Relaxed surfaces of TiMg6O8 (C2/m)

Miller indices refer to the conventional cell with roughly a = 10.4 Å, b = 5.9 Å, c = 24.3 Å, beta = 98.2°. A slab's termination, or an adsorbate's site, needn't be the most stable one. Unless it was free, the lattice is the bulk crystal's, which may come from another functional.

A (001) slab (30 Mg, 40 O and 5 Ti atoms), relaxed in r2SCAN with the first 50 atoms held:
75
Lattice="5.9407 0 0 -2.9704 5.1746 0 0 0 38.8925" pbc="T T F"
O 0 1.614 12.066
O -1.635 4.293 12.209
O 1.635 4.293 12.209
O 2.97 1.928 12.254
Mg 2.97 0.069 12.829
Ti 2.97 3.44 13.448
Mg 0 1.65 14.048
O 2.97 4.954 14.626
O 1.653 2.608 14.669
O 4.288 2.608 14.669
O 2.97 0.097 14.804
Ti 2.97 1.624 15.847
Mg -1.453 4.292 15.848
Mg 1.453 4.292 15.848
O 1.6 0.936 17.04
O 4.341 0.936 17.04
O 2.97 3.463 17.036
O 0 3.6 17.128
Mg 0 0.103 18.213
Mg -1.445 2.667 18.234
Mg 1.445 2.667 18.234
Mg 2.97 0.051 18.326
O 0 1.79 19.446
O 2.97 1.804 19.476
O -1.5 4.397 19.473
O 1.5 4.397 19.473
Mg 1.483 0.944 20.682
Mg 4.458 0.944 20.682
Mg 0 3.528 20.688
Mg 2.97 3.529 20.668
O 0 0.084 21.896
O 2.97 0.08 21.895
O -1.482 2.668 21.891
O 1.482 2.668 21.891
Mg 0 1.808 23.106
Mg 2.97 1.808 23.106
Mg -1.485 4.395 23.106
Mg 1.485 4.395 23.106
O 1.482 0.948 24.321
O 4.458 0.948 24.321
O 0 3.531 24.316
O 2.97 3.535 24.317
Mg 0 0.087 25.524
Mg 2.97 0.087 25.544
Mg -1.483 2.672 25.53
Mg 1.483 2.672 25.53
O 2.97 1.812 26.736
O -1.47 4.393 26.739
O 1.47 4.393 26.739
O 0 1.825 26.766
O 0.669 0.185 7.545
O 3.888 1.575 7.585
Mg 3.662 3.484 8.124
Ti -0.393 1.42 8.363
Mg 2.744 0.262 8.653
O -0.275 3.291 8.77
O 4.558 0.748 9.871
O 1.299 0.943 9.89
O 3.001 3.509 9.973
Ti 0.079 0.003 10.973
Mg 4.407 2.488 11.04
Mg 1.533 2.57 11.026
Mg 2.97 3.595 27.911
Mg 1.475 0.946 27.964
Mg 4.466 0.947 27.964
Mg 0 3.503 28.002
O 2.971 0.028 29.028
O 0 0.097 29.116
O 1.574 2.678 29.242
O 4.366 2.678 29.242
Ti 2.97 2.21 30.43
Mg -1.492 4.725 30.408
Mg 1.492 4.726 30.408
O 2.97 0.663 31.401
O 2.97 3.73 31.382

A (100) slab (60 Mg, 80 O and 10 Ti atoms), relaxed in r2SCAN with the first 56 atoms held:
150
Lattice="5.9407 0 0 0 24.4612 0 0 0 24.9355" pbc="T T F"
O 2.97 2.779 10.662
Ti 0 18.672 10.8
Mg 2.97 6.374 10.872
Mg 0 6.479 10.94
O 1.488 12.541 10.939
O 4.453 12.541 10.939
O 1.635 0.291 10.958
O 4.305 0.291 10.958
Mg 2.97 20.447 11.091
O 2.97 22.413 11.349
O 0 10.013 11.438
O 2.97 10.014 11.435
Mg 1.453 3.89 11.496
Mg 4.488 3.89 11.496
Mg 1.525 16.158 11.479
Mg 4.416 16.158 11.479
O 0 22.18 11.632
O 1.5 7.491 11.929
O 4.44 7.491 11.929
O 1.317 19.691 11.947
O 4.623 19.691 11.947
Ti 2.97 1.39 11.984
Mg 0 13.623 11.972
Mg 2.97 13.603 11.968
O 0 5.053 12.37
O 0 17.224 12.443
O 2.97 4.943 12.493
Mg 1.485 11.083 12.468
Mg 4.456 11.083 12.468
Mg 1.485 23.314 12.468
Mg 4.456 23.314 12.468
O 2.97 17.113 12.565
O 1.653 2.475 12.989
O 4.288 2.475 12.989
Mg 2.97 8.544 12.964
Mg 0 8.564 12.968
O 1.47 14.676 13.007
O 4.471 14.676 13.007
Ti 0 20.777 12.951
O 2.97 24.447 13.303
Mg 1.518 18.277 13.439
Mg 4.423 18.277 13.439
Mg 1.445 6.009 13.457
Mg 4.495 6.009 13.457
O 0 12.152 13.501
O 2.97 12.154 13.497
O 0 24.215 13.587
Mg 0 1.719 13.844
O 1.482 9.626 13.996
O 4.458 9.626 13.996
Mg 2.97 15.688 13.996
O 1.335 21.876 13.978
O 4.606 21.876 13.978
Ti 2.97 3.495 14.135
Mg 0 15.792 14.064
O 0 19.388 14.274
O 4.376 13.694 5.976
Mg 5.645 14.884 6.647
O 4.802 10.218 6.798
Mg 4.511 12.1 7.062
Mg 3.025 14.559 7.08
O 1.908 18.756 7.343
O 3.846 6.862 7.431
Mg 3.845 8.776 7.593
O 1.272 15.182 7.695
Mg 0.501 10.176 7.785
O 0.64 4.598 7.873
O 3.732 3.497 8.026
O 4.415 15.7 7.96
Mg 0.785 24.042 8.089
Mg 2.762 5.432 8.176
O 0.354 1.626 8.344
Mg 5.529 6.407 8.313
Ti 1.75 20.217 8.284
O 0.18 12.127 8.382
O 3.134 12.973 8.432
O 1.511 22.184 8.414
O 2.64 0.235 8.463
Ti 5.488 3.364 8.539
O 2.317 9.768 8.721
Mg 2.464 2.165 8.771
Mg 0.068 16.439 8.912
Mg 3.024 17.819 8.889
O 4.943 23.298 8.946
O 5.548 8.596 9.058
Mg 1.49 13.932 9.3
O 3.153 19.894 9.302
O 0.251 19.96 9.438
O 1.518 6.514 9.536
Mg 4.334 14.183 9.469
Mg 2.85 11.496 9.742
Mg 0.019 21.868 9.751
Ti 3.32 23.635 9.755
O 4.479 5.545 9.877
O 1.353 17.532 10.015
O 4.655 17.582 10.021
Mg 1.381 8.659 10.093
Mg 5.92 11.588 10.159
Mg 0.008 1.134 10.337
O 5.921 3.101 10.387
O 5.939 14.976 10.41
Mg 4.445 8.994 10.581
O 2.922 15 10.558
O 5.892 7.166 14.378
Mg 1.475 13.172 14.354
O 2.969 7.191 14.526
O 2.951 19.065 14.549
Mg 2.979 21.032 14.599
Mg 2.949 10.578 14.777
Mg 4.352 13.508 14.843
O 1.685 4.585 14.914
O 4.324 4.634 14.92
O 1.508 16.622 15.059
Mg 2.989 0.298 15.185
Mg 5.821 10.671 15.194
Ti 0.35 22.993 15.18
O 4.488 15.653 15.399
O 3.221 2.206 15.498
Mg 1.364 7.984 15.467
O 0.183 2.272 15.633
Mg 4.46 8.235 15.635
O 2.578 13.57 15.877
Mg 0.054 4.348 16.046
Mg 3.039 5.727 16.024
O 1.972 23.33 15.989
O 5.287 12.399 16.215
Mg 5.434 20.002 16.164
Ti 2.517 18.803 16.397
O 0.163 9.193 16.504
O 5.611 21.931 16.472
O 4.481 24.444 16.522
O 3.15 10.04 16.554
Mg 2.559 15.759 16.622
O 3.324 20.54 16.591
Ti 4.72 1.949 16.652
Mg 5.732 16.735 16.76
Mg 3.755 22.586 16.847
O 0.762 18.669 16.909
O 1.444 6.467 16.976
O 3.61 17.569 17.063
O 4.242 6.984 17.241
Mg 3.472 11.991 17.15
Mg 0.874 13.391 17.342
O 0.876 15.305 17.505
O 4.879 3.41 17.592
Mg 0.055 7.607 17.856
Mg 1.54 10.067 17.874
O 1.832 11.948 18.137
Mg 2.675 7.282 18.288
O 1.406 8.472 18.959

A (001) slab (30 Mg, 40 O and 5 Ti atoms), relaxed in r2SCAN with the first 49 atoms held:
75
Lattice="5.9407 0 0 -2.9704 5.1746 0 0 0 38.2742" pbc="T T F"
Ti 2.97 3.44 11.608
Mg 0 1.65 12.208
O 1.653 2.608 12.829
O 4.288 2.608 12.829
O 2.97 4.954 12.786
O 2.97 0.097 12.964
Ti 2.97 1.624 14.007
Mg -1.453 4.292 14.008
Mg 1.453 4.292 14.008
O 1.6 0.936 15.2
O 4.341 0.936 15.2
O 2.97 3.463 15.196
O 0 3.6 15.288
Mg 0 0.103 16.373
Mg -1.445 2.667 16.394
Mg 1.445 2.667 16.394
Mg 2.97 0.051 16.486
O 0 1.79 17.606
O 2.97 1.804 17.636
O -1.5 4.397 17.633
O 1.5 4.397 17.633
Mg 1.483 0.944 18.842
Mg 4.458 0.944 18.842
Mg 0 3.528 18.848
Mg 2.97 3.529 18.828
O 0 0.084 20.056
O 2.97 0.08 20.055
O -1.482 2.668 20.051
O 1.482 2.668 20.051
Mg 0 1.808 21.266
Mg 2.97 1.808 21.266
Mg -1.485 4.395 21.266
Mg 1.485 4.395 21.266
O 1.482 0.948 22.481
O 4.458 0.948 22.481
O 0 3.531 22.476
O 2.97 3.535 22.477
Mg 0 0.087 23.684
Mg 2.97 0.087 23.704
Mg -1.483 2.672 23.69
Mg 1.483 2.672 23.69
O 0 1.825 24.926
O 2.97 1.812 24.896
O -1.47 4.393 24.899
O 1.47 4.393 24.899
Mg 2.97 3.564 26.046
Mg 1.445 0.949 26.138
Mg 4.495 0.949 26.138
Mg 0 3.513 26.159
Mg 0 5.138 7.501
O 1.398 0.802 8.093
O 4.542 0.802 8.093
O 0 3.358 8.066
O 2.97 3.514 8.2
Ti 0 0.007 8.999
Mg 1.464 2.533 9.135
Mg 4.477 2.533 9.135
O 0 1.58 10.266
O 2.97 1.891 10.432
O -1.631 4.227 10.428
O 1.631 4.227 10.428
Mg 2.97 0.018 10.96
O 0 0.082 27.33
O 2.97 0.123 27.345
O -1.479 2.652 27.367
O 1.479 2.652 27.367
Mg -1.568 4.393 28.533
Mg 1.568 4.393 28.533
Ti 2.97 1.843 28.653
Mg 0 1.892 28.809
O 2.97 3.397 29.527
O 1.483 0.95 29.744
O 4.457 0.95 29.744
O 0 3.772 29.717
Ti 2.97 0.18 30.577

A (110) slab (60 Mg, 80 O and 10 Ti atoms), relaxed in r2SCAN with the first 81 atoms held:
150
Lattice="5.9665 0 0 -2.8307 24.2594 0 0 0 28.5232" pbc="T T F"
Mg 3.112 17.432 11.617
Mg 0.089 17.454 11.638
O 3.06 21.002 11.561
Mg 4.44 3.474 11.748
Mg 1.488 5.272 11.67
O 1.58 1.631 11.783
O 4.408 1.495 11.877
O 0.105 13.782 11.92
O 3.093 13.788 11.919
Mg 0.102 10.164 12.188
Mg 3.089 10.159 12.188
Ti 1.682 22.274 12.197
O 0.165 6.617 12.488
O -1.43 18.697 12.521
O 1.663 18.695 12.452
O 3.024 6.533 12.555
Mg -1.379 15.056 12.686
Mg 1.605 15.071 12.688
O 0.278 23.564 12.836
O 2.994 23.521 12.859
O 1.6 11.432 12.956
O 4.585 11.427 12.954
Mg 4.602 7.778 13.193
Mg 1.575 7.871 13.206
Mg 0.188 19.947 13.264
Ti 3.257 19.949 13.276
O 0.121 16.325 13.44
O 1.615 4.361 13.49
O 3.102 16.324 13.456
Mg 1.59 2.391 13.623
O 4.448 4.235 13.607
Mg 4.513 0.573 13.724
Mg 0.115 12.703 13.724
Mg 3.098 12.703 13.724
O 1.749 21.172 13.84
Mg -1.361 23.016 13.824
O 0.109 9.081 14.007
O 3.095 9.083 13.991
O -1.385 21.045 13.957
Mg 0.042 5.459 14.183
Ti 2.939 5.458 14.171
Mg -1.345 17.535 14.241
Mg 1.594 17.628 14.255
O -1.37 13.975 14.491
O 1.611 13.979 14.493
O -0.048 1.842 14.611
O 3.203 1.886 14.589
Mg 4.591 10.335 14.759
Mg 1.608 10.35 14.761
O 1.659 6.709 14.926
O 3.172 18.873 14.892
O 4.533 6.711 14.996
O 0.065 18.79 14.959
Ti 4.514 3.132 15.251
Mg 0.127 15.242 15.259
Mg 3.107 15.248 15.259
O 0.125 11.624 15.527
O 3.103 11.619 15.528
O 1.788 23.911 15.57
Mg 1.757 21.933 15.699
O -1.35 23.775 15.665
Mg 0.141 7.952 15.809
Mg 3.084 7.974 15.831
Mg -1.259 20.134 15.777
O -0.14 4.363 15.915
O 3.136 4.404 15.886
O -1.373 16.518 16.035
O 1.634 16.544 16.03
Ti 0.051 0.765 16.293
Mg 3.035 0.765 16.293
Mg -1.364 12.894 16.293
Mg 1.619 12.894 16.293
O 4.612 9.271 16.55
O 1.604 9.244 16.556
O 0.103 21.384 16.699
O 3.379 21.426 16.67
Mg 4.497 5.654 16.808
Mg 0.155 17.814 16.755
Mg 3.098 17.837 16.776
O 4.589 2.014 16.921
Mg 1.482 3.856 16.886
O 3.03 6.707 7.359
O 0.091 6.468 7.463
Mg 4.536 7.711 8.012
Mg 1.563 7.708 8.051
O 4.565 4.146 8.243
O 1.43 3.962 8.491
Mg 3.002 5.285 8.712
Mg 1.514 0.346 8.75
Ti -0.075 5.308 8.757
O 0.086 8.895 8.846
Mg 4.515 2.416 8.905
O 3.07 8.895 8.922
O 0.148 1.478 9.319
O 2.943 1.412 9.389
O 4.611 6.447 9.725
Mg 1.584 10.061 9.687
Mg 4.574 10.062 9.682
O 1.532 6.381 9.88
Ti 1.469 2.981 10.007
O -1.283 23.517 10.284
O 0.1 11.301 10.418
O 3.088 11.313 10.415
Mg 3.1 7.609 10.596
O 1.551 23.366 10.643
O 2.863 3.934 10.741
Mg 0.072 7.623 10.659
Mg 1.702 19.839 10.713
O 0.113 3.934 10.801
O -1.368 16.448 10.959
Mg -1.258 21.81 11.014
Mg 0.015 0.411 11.128
Ti 3.034 0.466 11.193
Mg 1.598 12.536 11.196
Mg -1.386 12.558 11.177
O 1.599 8.905 11.441
O 4.567 8.875 11.449
O 0.347 20.94 11.455
O 1.441 1.98 16.848
O 0.12 14.129 17.044
O 3.117 14.117 17.041
Mg 0.129 10.539 17.282
Mg 3.104 10.543 17.284
O -1.342 18.975 17.454
Ti -1.237 22.713 17.467
O 1.621 19.024 17.685
Mg -1.363 15.403 17.832
Mg 1.623 15.438 17.826
O -2.688 23.951 17.896
O 0.079 23.885 17.959
O -1.366 11.742 18.093
O 1.616 11.7 18.065
Mg 3.163 20.362 18.415
O 3.157 16.531 18.627
Ti 0.283 20.408 18.59
O 0.088 16.556 18.658
Mg 1.694 23.268 18.671
Mg 0.127 12.971 18.795
Mg 3.109 12.977 18.798
O -1.206 21.521 18.928
O 1.634 21.44 19.135
Mg -1.362 17.981 19.2
O 1.615 14.084 19.526
O -1.371 14.229 19.734
O 3.112 18.993 19.844
Mg 1.551 17.882 19.895
O 0.048 19.136 19.885
Mg 0.249 15.32 20.295
Mg 2.969 15.353 20.285
O 1.593 16.357 21.143

A (20-1) slab (60 Mg, 80 O and 10 Ti atoms), relaxed in r2SCAN with the first 56 atoms held:
150
Lattice="5.9407 0 0 2.9704 24.2427 0 0 0 25.0459" pbc="T T F"
Mg 1.485 0.499 10.734
Mg 4.456 0.499 10.734
Mg 2.97 12.62 10.734
Mg 5.941 12.62 10.734
O 2.97 8.998 10.972
O 5.941 8.97 10.987
O 4.288 21.091 10.99
O 7.594 21.091 10.99
O 2.97 1.783 11.312
Mg 4.495 17.538 11.278
Mg 7.386 17.538 11.278
Ti 2.97 5.388 11.384
Mg 5.941 3.592 11.475
O 4.458 13.889 11.515
O 7.423 13.889 11.515
O 5.941 1.616 11.638
Ti 2.97 22.364 11.742
Mg 1.483 10.257 11.753
Mg 4.458 10.257 11.753
O 1.6 6.623 11.995
O 4.341 6.623 11.995
O 2.97 18.784 11.996
O 5.941 18.701 12.139
Mg 5.941 15.144 12.296
Mg 2.97 15.164 12.295
O 2.97 11.523 12.536
O 5.941 11.524 12.532
O 4.305 23.655 12.514
O 7.576 23.655 12.514
Mg 4.488 20.023 12.747
Mg 7.393 20.023 12.747
Mg 5.941 7.847 12.75
Mg 2.97 7.963 12.795
O 2.97 4.446 12.975
Mg 2.97 2.477 13.13
O 4.44 16.412 13.085
O 7.441 16.412 13.085
Ti 5.941 0.665 13.316
O 5.941 4.288 13.304
Mg 4.456 12.787 13.316
Mg 7.426 12.787 13.316
O 2.97 21.285 13.329
O 1.47 9.162 13.548
O 4.471 9.162 13.548
Mg 5.941 23.097 13.502
O 5.941 21.128 13.657
Mg 5.941 17.61 13.838
Mg 1.518 5.55 13.886
Mg 4.423 5.55 13.886
Mg 2.97 17.726 13.882
O 1.335 1.919 14.119
O 4.606 1.919 14.119
O 2.97 14.05 14.101
O 5.941 14.051 14.097
Mg 2.97 10.429 14.337
Mg 5.941 10.409 14.337
O 7.117 23.737 7.157
O 5.916 11.541 7.444
O 7.254 17.82 7.376
Mg 5.937 7.934 7.691
O 5.939 4.153 7.768
Mg 2.966 7.793 7.813
Mg 7.41 19.639 7.864
O 4.337 16.197 7.968
Mg 4.659 20.148 8.039
Mg 5.977 2.34 8.106
O 2.965 3.946 8.188
Mg 7.275 12.646 8.211
Mg 4.588 12.703 8.196
Ti 3.171 0.394 8.274
O 2.955 20.786 8.345
O 6.222 21.1 8.295
O 1.514 8.903 8.374
O 4.419 8.899 8.378
Mg 2.891 17.278 8.495
Mg 5.78 17.27 8.526
Mg 7.927 22.469 8.496
O 1.658 1.496 8.74
Mg 1.396 5.105 8.654
Mg 4.538 5.096 8.656
O 4.362 1.623 8.95
O 2.933 13.6 8.866
Mg 5.925 10.291 8.968
O 5.937 6.601 9.093
O 5.959 13.811 9.067
O 2.966 6.501 9.325
Mg 2.968 10.088 9.3
O 4.337 18.698 9.318
Mg 4.421 15.068 9.556
Ti 2.957 2.976 9.72
O 7.574 18.729 9.68
Mg 7.411 14.933 9.821
O 6.038 23.572 9.752
O 1.504 11.355 9.916
O 4.424 11.364 9.913
O 2.918 23.408 10.052
Mg 1.425 7.71 10.225
Mg 4.512 7.709 10.224
Ti 2.946 19.804 10.228
Mg 5.911 21.627 10.186
O 2.9 16.252 10.436
O 5.966 16.31 10.402
O 1.629 4.168 10.452
O 4.289 4.172 10.456
O 2.972 6.857 14.441
O 5.943 6.836 14.623
O 4.507 18.861 14.591
O 7.372 18.894 14.613
Mg 4.422 15.302 14.82
Mg 7.459 15.303 14.82
Ti 5.993 3.184 15.025
O 8.847 23.958 14.988
O 1.458 11.732 15.134
O 4.483 11.732 15.135
Mg 2.803 21.983 15.209
O 5.92 23.855 15.293
Ti 5.945 20.129 15.44
Mg 1.578 7.983 15.479
Mg 4.367 7.989 15.474
O 2.97 16.517 15.454
O 1.354 4.469 15.624
O 4.637 4.475 15.623
Mg 5.941 12.981 15.793
O 5.943 16.519 15.763
Mg 4.369 0.983 15.865
O 2.971 9.295 15.986
O 4.484 21.348 16.005
Mg 1.484 0.888 16.246
O 5.941 9.506 16.212
Mg 2.97 12.851 16.171
O 7.122 21.442 16.227
Mg 4.366 17.924 16.444
O 5.897 2.107 16.455
Mg 3 3.927 16.478
Ti 5.935 5.894 16.458
Mg 7.474 17.921 16.468
Ti 5.624 22.637 16.633
O 2.972 2.066 16.666
O 4.452 14.27 16.706
O 7.427 14.266 16.705
Mg 1.625 10.404 16.864
Mg 4.316 10.403 16.865
O 5.914 19.016 16.9
O 1.367 6.783 17.057
O 4.583 6.8 17.062
Mg 2.967 15.509 17.223
Mg 5.941 15.302 17.262
O 2.97 11.539 17.619
O 4.847 23.703 17.719
O 2.95 17.338 17.79
